Relaxed structures: Fm-3m Au(100) on Pnma Sn2S3(001)

12 cells of Au(100) on 3 of Sn2S3(001), with [011] along [100]; the film is strained by +2.7% and −3.1% in the plane and +0.1% along its normal. The learned potential PET-MAD placed the film on the substrate, for up to three pairs of terminations. DFT then relaxed up to 6 Å on each side of the interface, with the rest of the substrate held and the rest of the film rigid, and the same atoms of each slab alone.

The strained slab of Fm-3m Au(100) alone (Au72), relaxed in r2SCAN+rVV10:
72
Lattice="0 8.9544 0 -11.2655 0 0 0 0 24" pbc="T T F"
Au -8.962 2.303 6.907
Au -6.146 2.307 6.907
Au -3.329 2.305 6.906
Au -0.512 2.305 6.907
Au -8.961 5.332 6.91
Au -6.145 5.328 6.911
Au -3.329 5.33 6.911
Au -0.512 5.33 6.91
Au -8.961 8.295 6.904
Au -6.142 8.295 6.906
Au -3.327 8.296 6.894
Au -0.514 8.295 6.903
Au -10.374 0.827 8.939
Au -7.556 0.829 8.939
Au -4.739 0.83 8.938
Au -1.924 0.829 8.938
Au -10.373 3.817 8.913
Au -7.557 3.817 8.914
Au -4.74 3.816 8.916
Au -1.923 3.816 8.915
Au -10.373 6.808 8.939
Au -7.556 6.808 8.94
Au -4.739 6.808 8.941
Au -1.924 6.808 8.94
Au -8.969 2.333 10.987
Au -6.152 2.333 10.988
Au -3.335 2.334 10.989
Au -0.519 2.333 10.987
Au -8.968 5.304 10.987
Au -6.152 5.304 10.988
Au -3.335 5.303 10.989
Au -0.519 5.304 10.987
Au -8.969 8.296 10.995
Au -6.153 8.297 10.996
Au -3.336 8.297 10.995
Au -0.519 8.296 10.995
Au -10.379 0.834 13.036
Au -7.562 0.834 13.036
Au -4.746 0.834 13.036
Au -1.93 0.834 13.036
Au -10.379 3.819 13.036
Au -7.562 3.819 13.036
Au -4.746 3.819 13.036
Au -1.93 3.819 13.036
Au -10.379 6.804 13.036
Au -7.562 6.804 13.036
Au -4.746 6.804 13.036
Au -1.93 6.804 13.036
Au -8.974 2.32 15.108
Au -6.157 2.32 15.108
Au -3.341 2.32 15.108
Au -0.524 2.32 15.108
Au -8.974 5.305 15.108
Au -6.157 5.305 15.108
Au -3.341 5.305 15.108
Au -0.524 5.305 15.108
Au -8.974 8.289 15.108
Au -6.157 8.289 15.108
Au -3.341 8.289 15.108
Au -0.524 8.289 15.108
Au -10.38 0.829 17.156
Au -7.563 0.829 17.156
Au -4.747 0.829 17.156
Au -1.931 0.829 17.156
Au -10.38 3.814 17.156
Au -7.563 3.814 17.156
Au -4.747 3.814 17.156
Au -1.931 3.814 17.156
Au -10.38 6.799 17.156
Au -7.563 6.799 17.156
Au -4.747 6.799 17.156
Au -1.931 6.799 17.156
